Relaxed structures from a DFT study of Sn on Si's site at the perfect 60° dislocation in Si (Fd-3m)

They can include metastable forms and reference structures, such as a clean host or a free molecule. Learned potentials proposed many of the starting structures, and made any amorphous part.

The defect in the dipole's cell (Si575Sn), relaxed in r2SCAN:
576
Lattice="18.2425 -18.9558 -1.0481 21.6862 18.9558 0.6063 0 0 15.3992" pbc="T T T"
Si 23.82 -0.402 -0.184
Si 25.959 0.445 -0.194
Si 17.623 -2.762 -0.062
Si 19.821 -16.202 0.008
Si 22.106 -15.406 0.021
Si 20.044 -6.723 0.049
Si 22.255 -5.928 0.047
Si 15.475 -3.597 0.006
Si 22.094 -3.562 -0.036
Si 24.299 -2.741 -0.017
Si 15.497 -15.417 0.066
Si 15.642 -13.07 0.134
Si 22.269 -13.039 0.07
Si 24.542 -12.279 0.11
Si 17.846 -12.245 0.087
Si 17.889 -9.888 0.105
Si 24.583 -9.888 0.107
Si 20.099 -9.086 0.081
Si 13.498 -6.831 0.144
Si 26.818 -6.676 0.119
Si 15.639 -5.95 0.086
Si 28.909 -3.363 0.118
Si 11.298 -3.178 0.142
Si 13.538 -9.149 0.174
Si 26.836 -9.093 0.166
Si 29.059 -5.792 0.179
Si 11.339 -9.878 0.342
Si 10.893 -0.93 0.33
Sn 31.473 -2.624 0.356
Si 9.127 -6.141 0.481
Si 38.797 -0.426 0.511
Si 32.281 -0.154 0.462
Si 34.556 0.438 0.518
Si 6.912 -6.781 0.604
Si 9.143 -3.856 0.587
Si 34.968 2.763 0.731
Si 4.992 -2.746 0.755
Si 30.791 3.852 0.897
Si 33.023 6.772 0.88
Si 5.436 -0.411 0.968
Si 7.71 0.31 1.037
Si 1.147 0.411 0.972
Si 30.807 6.136 1.001
Si 8.401 2.619 1.132
Si 28.595 9.87 1.141
Si 29.052 0.908 1.152
Si 28.64 3.158 1.337
Si 10.842 3.289 1.341
Si 10.841 5.742 1.295
Si 26.438 6.818 1.338
Si 13.087 9.06 1.313
Si 26.397 9.136 1.308
Si 24.302 13.067 1.349
Si 17.678 5.908 1.432
Si 24.296 5.935 1.395
Si 13.094 6.633 1.359
Si 19.889 6.706 1.431
Si 19.837 9.069 1.4
Si 15.344 9.86 1.373
Si 22.048 9.875 1.376
Si 22.097 12.235 1.394
Si 15.393 12.255 1.37
Si 17.667 13.016 1.412
Si 24.46 15.418 1.417
Si 15.622 2.724 1.494
Si 22.31 2.746 1.542
Si 17.831 3.543 1.514
Si 24.459 3.582 1.475
Si 17.833 15.385 1.461
Si 20.119 16.186 1.474
Si 13.975 -0.458 1.674
Si 20.537 -0.415 1.726
Si 16.113 0.387 1.662
Si 22.714 0.404 1.734
Si 27.18 -0.292 1.754
Si 18.76 -15.399 1.946
Si 18.75 -3.569 1.88
Si 14.374 -2.808 1.926
Si 20.933 -2.762 1.868
Si 16.524 -16.236 1.97
Si 18.928 -13.039 2.002
Si 21.166 -12.24 1.996
Si 21.215 -9.873 2.006
Si 16.794 -9.096 2.036
Si 23.452 -9.085 2.022
Si 16.735 -6.744 2.011
Si 23.411 -6.706 1.985
Si 18.918 -5.929 1.967
Si 25.643 -5.89 2.023
Si 12.363 -3.907 2.046
Si 25.503 -3.504 1.955
Si 27.727 -2.616 2.016
Si 14.577 -12.257 2.068
Si 14.61 -9.922 2.096
Si 27.972 -9.925 2.11
Si 30.225 -6.619 2.135
Si 12.434 -6.189 2.122
Si 10.235 -9.161 2.305
Si 32.531 -5.912 2.265
Si 31.171 0.76 2.294
Si 10.228 -6.861 2.366
Si 32.713 -3.549 2.409
Si 35.021 -2.765 2.367
Si 35.512 -0.427 2.444
Si 8.125 -2.95 2.546
Si 37.78 0.38 2.459
Si 5.864 -5.961 2.552
Si 5.939 -3.636 2.648
Si 33.957 3.624 2.675
Si 10.846 -0.897 2.775
Si 31.744 2.974 2.782
Si 34.057 5.952 2.777
Si 2.192 -0.399 2.898
Si 4.479 0.405 2.936
Si 8.569 -0.669 2.958
Si 4.953 2.742 2.994
Si 29.714 6.833 2.978
Si 29.696 9.135 3.037
Si 7.299 3.463 3.059
Si 7.418 5.854 3.092
Si 27.551 6.048 3.243
Si 9.708 6.596 3.197
Si 11.961 9.901 3.219
Si 25.308 9.935 3.227
Si 12.149 2.624 3.321
Si 14.286 5.875 3.305
Si 16.522 6.687 3.344
Si 23.191 6.726 3.319
Si 16.483 9.067 3.308
Si 23.137 9.08 3.294
Si 18.722 9.856 3.325
Si 18.775 12.224 3.335
Si 25.344 12.261 3.259
Si 21.015 13.027 3.33
Si 25.558 2.796 3.418
Si 14.396 3.493 3.383
Si 21.176 3.556 3.447
Si 27.647 3.721 3.37
Si 21.008 5.914 3.362
Si 21.193 15.388 3.388
Si 23.436 16.219 3.371
Si 12.69 0.305 3.502
Si 18.993 2.745 3.461
Si 17.22 -0.425 3.63
Si 19.384 0.398 3.622
Si 23.923 -0.391 3.683
Si 26.091 0.488 3.683
Si 22.092 -3.557 3.819
Si 17.631 -2.768 3.795
Si 24.3 -2.741 3.847
Si 19.824 -16.197 3.861
Si 15.468 -15.43 3.902
Si 22.105 -15.395 3.871
Si 22.271 -13.03 3.92
Si 17.84 -12.252 3.935
Si 20.098 -9.087 3.929
Si 20.045 -6.722 3.897
Si 15.638 -5.956 3.941
Si 22.256 -5.925 3.897
Si 15.485 -3.602 3.851
Si 11.22 -2.998 3.855
Si 15.63 -13.076 3.973
Si 24.544 -12.268 3.958
Si 17.886 -9.891 3.954
Si 24.59 -9.876 3.955
Si 26.846 -9.078 4.015
Si 13.51 -6.87 4.049
Si 26.834 -6.653 3.969
Si 29.085 -5.766 4.031
Si 29.077 -3.318 3.976
Si 13.542 -9.18 4.054
Si 11.337 -9.899 4.198
Si 31.512 -2.641 4.223
Si 32.07 -0.3 4.207
Si 9.136 -6.095 4.319
Si 34.411 0.414 4.329
Si 6.922 -6.754 4.445
Si 9.136 -3.797 4.41
Si 38.815 -0.431 4.37
Si 5.017 -2.746 4.62
Si 34.925 2.739 4.564
Si 33.015 6.749 4.739
Si 1.14 0.418 4.819
Si 30.796 3.808 4.787
Si 5.537 -0.422 4.858
Si 30.798 6.102 4.871
Si 7.881 0.289 4.975
Si 8.434 2.625 4.993
Si 28.598 9.894 4.985
Si 10.847 5.745 5.15
Si 26.425 6.857 5.132
Si 26.394 9.168 5.128
Si 10.857 3.296 5.199
Si 24.297 5.941 5.239
Si 13.098 6.633 5.21
Si 13.089 9.057 5.165
Si 15.35 9.839 5.234
Si 22.049 9.875 5.227
Si 15.401 12.224 5.237
Si 22.099 12.236 5.247
Si 24.309 13.063 5.21
Si 15.611 2.723 5.341
Si 28.716 2.987 5.326
Si 24.448 3.587 5.329
Si 17.675 5.904 5.283
Si 19.887 6.703 5.284
Si 19.837 9.068 5.252
Si 17.67 13.009 5.265
Si 17.862 15.377 5.326
Si 24.476 15.418 5.281
Si 20.136 16.182 5.331
Si 22.302 2.752 5.385
Si 17.827 3.537 5.365
Si 13.842 -0.503 5.496
Si 16.009 0.376 5.497
Si 22.712 0.409 5.55
Si 20.549 -0.416 5.557
Si 18.752 -3.573 5.735
Si 20.932 -2.763 5.721
Si 27.249 -0.319 5.677
Si 16.507 -16.232 5.812
Si 18.75 -15.403 5.794
Si 21.164 -12.242 5.847
Si 23.412 -6.707 5.835
Si 18.925 -5.931 5.818
Si 12.29 -3.737 5.809
Si 25.535 -3.509 5.794
Si 14.376 -2.811 5.763
Si 18.924 -13.042 5.852
Si 14.593 -12.274 5.923
Si 21.214 -9.874 5.856
Si 16.798 -9.096 5.887
Si 23.453 -9.087 5.872
Si 16.743 -6.742 5.862
Si 12.385 -6.062 5.938
Si 25.647 -5.892 5.874
Si 27.785 -2.64 5.854
Si 14.627 -9.949 5.955
Si 27.974 -9.918 5.959
Si 30.229 -6.615 5.983
Si 10.238 -9.141 6.146
Si 32.52 -5.873 6.089
Si 32.643 -3.478 6.141
Si 10.22 -6.839 6.206
Si 34.993 -2.756 6.191
Si 35.467 -0.418 6.249
Si 31.374 0.659 6.223
Si 37.755 0.385 6.287
Si 5.881 -5.955 6.406
Si 8.188 -2.949 6.419
Si 29.095 0.885 6.404
Si 5.985 -3.626 6.51
Si 34 3.626 6.536
Si 31.813 2.942 6.638
Si 34.072 5.953 6.632
Si 2.175 -0.394 6.729
Si 4.443 0.418 6.747
Si 4.953 2.748 6.836
Si 29.703 6.86 6.821
Si 8.771 -0.726 6.915
Si 7.3 3.479 6.9
Si 7.418 5.866 6.937
Si 29.697 9.158 6.88
Si 9.708 6.604 7.045
Si 27.572 3.893 7.136
Si 27.501 6.176 7.06
Si 23.143 9.082 7.144
Si 11.963 9.905 7.069
Si 25.326 9.91 7.086
Si 25.363 12.247 7.114
Si 12.152 2.592 7.18
Si 14.393 3.481 7.237
Si 14.283 5.865 7.157
Si 21.016 5.912 7.213
Si 16.52 6.675 7.198
Si 23.2 6.729 7.169
Si 16.485 9.052 7.164
Si 18.72 9.851 7.177
Si 18.774 12.219 7.187
Si 21.013 13.022 7.182
Si 21.196 15.382 7.242
Si 23.428 16.223 7.216
Si 18.996 2.743 7.31
Si 25.56 2.793 7.255
Si 21.18 3.552 7.3
Si 17.218 -0.42 7.445
Si 12.753 0.278 7.425
Si 23.822 -0.403 7.516
Si 19.395 0.397 7.452
Si 25.961 0.442 7.505
Si 17.619 -2.762 7.638
Si 19.823 -16.201 7.708
Si 22.109 -15.402 7.721
Si 20.044 -6.724 7.749
Si 22.256 -5.927 7.747
Si 15.471 -3.598 7.706
Si 22.101 -3.562 7.664
Si 24.31 -2.74 7.683
Si 15.481 -15.432 7.765
Si 15.635 -13.081 7.834
Si 22.273 -13.034 7.77
Si 17.841 -12.251 7.787
Si 24.547 -12.271 7.81
Si 17.887 -9.891 7.805
Si 24.593 -9.876 7.807
Si 20.098 -9.087 7.78
Si 13.497 -6.832 7.844
Si 26.841 -6.649 7.819
Si 15.638 -5.95 7.785
Si 29.094 -3.305 7.836
Si 11.298 -3.178 7.842
Si 13.538 -9.15 7.874
Si 26.849 -9.075 7.865
Si 29.095 -5.759 7.883
Si 11.338 -9.878 8.042
Si 31.539 -2.632 8.049
Si 10.893 -0.93 8.03
Si 32.23 -0.321 8.146
Si 9.126 -6.14 8.181
Si 38.8 -0.426 8.21
Si 34.506 0.398 8.216
Si 6.911 -6.777 8.303
Si 9.143 -3.855 8.286
Si 34.947 2.734 8.429
Si 4.997 -2.745 8.454
Si 30.793 3.846 8.596
Si 33.023 6.772 8.579
Si 5.439 -0.41 8.667
Si 7.712 0.311 8.737
Si 1.149 0.412 8.672
Si 30.808 6.133 8.702
Si 8.402 2.62 8.832
Si 28.592 9.875 8.84
Si 29.047 0.916 8.851
Si 28.639 3.164 9.039
Si 10.843 3.289 9.04
Si 10.842 5.742 8.995
Si 26.436 6.819 9.037
Si 13.088 9.057 9.013
Si 26.396 9.137 9.008
Si 24.305 13.066 9.048
Si 17.681 5.901 9.132
Si 24.295 5.935 9.094
Si 13.095 6.631 9.058
Si 19.89 6.703 9.131
Si 19.84 9.066 9.1
Si 15.345 9.855 9.072
Si 22.05 9.873 9.075
Si 22.1 12.233 9.094
Si 15.392 12.251 9.069
Si 17.667 13.017 9.111
Si 24.468 15.417 9.117
Si 15.622 2.722 9.194
Si 22.309 2.746 9.241
Si 17.832 3.538 9.214
Si 24.458 3.582 9.174
Si 17.838 15.387 9.161
Si 20.125 16.186 9.174
Si 13.974 -0.458 9.373
Si 20.537 -0.415 9.424
Si 16.113 0.386 9.362
Si 22.713 0.404 9.432
Si 27.185 -0.293 9.454
Si 18.758 -15.399 9.644
Si 18.748 -3.57 9.576
Si 25.538 -3.499 9.639
Si 14.373 -2.808 9.626
Si 20.93 -2.763 9.563
Si 16.522 -16.237 9.668
Si 18.928 -13.039 9.701
Si 21.167 -12.239 9.695
Si 21.217 -9.871 9.704
Si 16.793 -9.098 9.735
Si 23.455 -9.082 9.721
Si 16.734 -6.745 9.71
Si 23.416 -6.702 9.683
Si 18.917 -5.93 9.665
Si 25.65 -5.884 9.719
Si 12.362 -3.907 9.746
Si 27.782 -2.609 9.696
Si 14.574 -12.261 9.767
Si 14.609 -9.924 9.794
Si 27.973 -9.923 9.809
Si 30.229 -6.622 9.832
Si 12.433 -6.189 9.822
Si 32.52 -5.884 9.941
Si 10.234 -9.16 10.004
Si 32.642 -3.493 9.963
Si 34.994 -2.762 10.045
Si 31.17 0.716 9.97
Si 10.228 -6.86 10.066
Si 35.505 -0.43 10.135
Si 8.126 -2.95 10.247
Si 37.775 0.381 10.153
Si 5.864 -5.96 10.252
Si 5.94 -3.635 10.349
Si 33.954 3.617 10.371
Si 10.847 -0.898 10.475
Si 31.75 2.943 10.463
Si 34.054 5.947 10.475
Si 2.195 -0.399 10.596
Si 4.481 0.406 10.635
Si 8.569 -0.669 10.658
Si 4.954 2.742 10.693
Si 29.71 6.84 10.671
Si 29.693 9.14 10.734
Si 7.3 3.464 10.759
Si 7.42 5.855 10.791
Si 27.549 6.05 10.942
Si 9.708 6.597 10.896
Si 11.962 9.9 10.918
Si 25.308 9.935 10.927
Si 12.149 2.623 11.021
Si 14.287 5.873 11.004
Si 16.524 6.681 11.041
Si 23.191 6.725 11.019
Si 16.487 9.058 11.002
Si 23.137 9.08 10.995
Si 18.723 9.853 11.023
Si 18.777 12.222 11.031
Si 25.345 12.261 10.96
Si 21.018 13.025 11.028
Si 25.558 2.797 11.116
Si 14.396 3.491 11.083
Si 21.175 3.555 11.147
Si 27.645 3.724 11.071
Si 21.008 5.913 11.063
Si 21.204 15.386 11.083
Si 23.443 16.219 11.068
Si 12.69 0.305 11.202
Si 18.994 2.743 11.162
Si 17.22 -0.425 11.329
Si 19.384 0.397 11.322
Si 23.923 -0.391 11.38
Si 26.091 0.489 11.381
Si 22.092 -3.558 11.506
Si 17.631 -2.768 11.493
Si 24.301 -2.742 11.524
Si 19.823 -16.197 11.558
Si 15.468 -15.43 11.6
Si 22.105 -15.395 11.569
Si 22.271 -13.03 11.618
Si 17.839 -12.252 11.634
Si 20.098 -9.087 11.627
Si 20.044 -6.722 11.594
Si 15.638 -5.957 11.64
Si 22.256 -5.925 11.593
Si 15.485 -3.602 11.55
Si 11.22 -2.998 11.556
Si 15.629 -13.076 11.671
Si 24.544 -12.268 11.657
Si 17.886 -9.891 11.653
Si 24.59 -9.876 11.654
Si 26.846 -9.078 11.713
Si 13.51 -6.871 11.748
Si 26.833 -6.654 11.666
Si 29.085 -5.767 11.725
Si 29.074 -3.318 11.676
Si 13.542 -9.181 11.752
Si 11.335 -9.901 11.896
Si 31.512 -2.64 11.856
Si 32.067 -0.299 11.91
Si 9.136 -6.095 12.019
Si 34.41 0.413 12.023
Si 6.922 -6.754 12.145
Si 9.136 -3.797 12.111
Si 38.814 -0.432 12.062
Si 5.017 -2.747 12.322
Si 34.925 2.739 12.26
Si 33.012 6.747 12.436
Si 1.139 0.418 12.515
Si 30.791 3.807 12.461
Si 5.537 -0.422 12.558
Si 30.794 6.101 12.558
Si 7.881 0.289 12.675
Si 8.434 2.625 12.692
Si 28.598 9.895 12.684
Si 10.847 5.745 12.848
Si 26.425 6.858 12.832
Si 26.393 9.168 12.828
Si 10.857 3.296 12.899
Si 24.297 5.942 12.939
Si 13.098 6.633 12.909
Si 13.088 9.056 12.862
Si 15.35 9.841 12.915
Si 22.049 9.875 12.927
Si 15.401 12.226 12.908
Si 22.099 12.236 12.946
Si 24.309 13.063 12.91
Si 15.612 2.723 13.042
Si 28.715 2.983 13.025
Si 24.448 3.587 13.028
Si 17.675 5.904 12.983
Si 19.888 6.703 12.984
Si 19.837 9.068 12.951
Si 17.67 13.009 12.958
Si 17.861 15.377 12.998
Si 24.475 15.417 12.981
Si 20.136 16.182 13.014
Si 22.301 2.752 13.084
Si 17.828 3.537 13.065
Si 13.843 -0.503 13.196
Si 16.009 0.375 13.197
Si 22.712 0.409 13.249
Si 20.549 -0.416 13.256
Si 18.755 -3.573 13.431
Si 20.936 -2.763 13.415
Si 27.244 -0.317 13.375
Si 16.508 -16.232 13.51
Si 18.751 -15.403 13.492
Si 21.163 -12.244 13.546
Si 23.406 -6.712 13.532
Si 18.927 -5.931 13.516
Si 12.291 -3.738 13.509
Si 25.498 -3.517 13.477
Si 14.377 -2.811 13.463
Si 27.726 -2.649 13.524
Si 18.923 -13.043 13.55
Si 14.595 -12.27 13.622
Si 21.212 -9.876 13.554
Si 16.8 -9.094 13.586
Si 23.449 -9.091 13.571
Si 16.744 -6.741 13.561
Si 12.386 -6.063 13.638
Si 25.638 -5.9 13.569
Si 14.628 -9.946 13.654
Si 27.972 -9.92 13.658
Si 30.225 -6.615 13.678
Si 32.708 -3.531 13.701
Si 10.238 -9.143 13.845
Si 32.529 -5.9 13.766
Si 10.22 -6.841 13.905
Si 35.017 -2.762 13.868
Si 35.471 -0.418 13.942
Si 31.381 0.703 13.911
Si 37.758 0.383 13.982
Si 5.881 -5.957 14.107
Si 8.187 -2.95 14.12
Si 29.099 0.879 14.105
Si 5.983 -3.627 14.212
Si 34.006 3.633 14.233
Si 31.811 2.978 14.321
Si 34.074 5.958 14.329
Si 2.171 -0.395 14.427
Si 4.44 0.417 14.446
Si 4.952 2.747 14.535
Si 29.704 6.855 14.516
Si 8.77 -0.726 14.615
Si 7.299 3.478 14.599
Si 7.417 5.864 14.636
Si 29.698 9.154 14.577
Si 9.707 6.603 14.744
Si 27.573 3.891 14.834
Si 27.502 6.174 14.759
Si 23.142 9.082 14.845
Si 11.962 9.905 14.767
Si 25.326 9.911 14.787
Si 25.362 12.247 14.815
Si 12.152 2.592 14.88
Si 14.393 3.482 14.936
Si 14.283 5.867 14.857
Si 21.016 5.912 14.913
Si 16.518 6.683 14.895
Si 23.2 6.729 14.869
Si 16.481 9.062 14.857
Si 18.719 9.853 14.875
Si 18.772 12.221 14.884
Si 21.011 13.024 14.879
Si 21.185 15.384 14.936
Si 23.421 16.223 14.914
Si 18.997 2.745 15.011
Si 25.559 2.795 14.954
Si 21.181 3.552 15
Si 17.219 -0.42 15.145
Si 12.753 0.279 15.125
Si 19.396 0.397 15.152
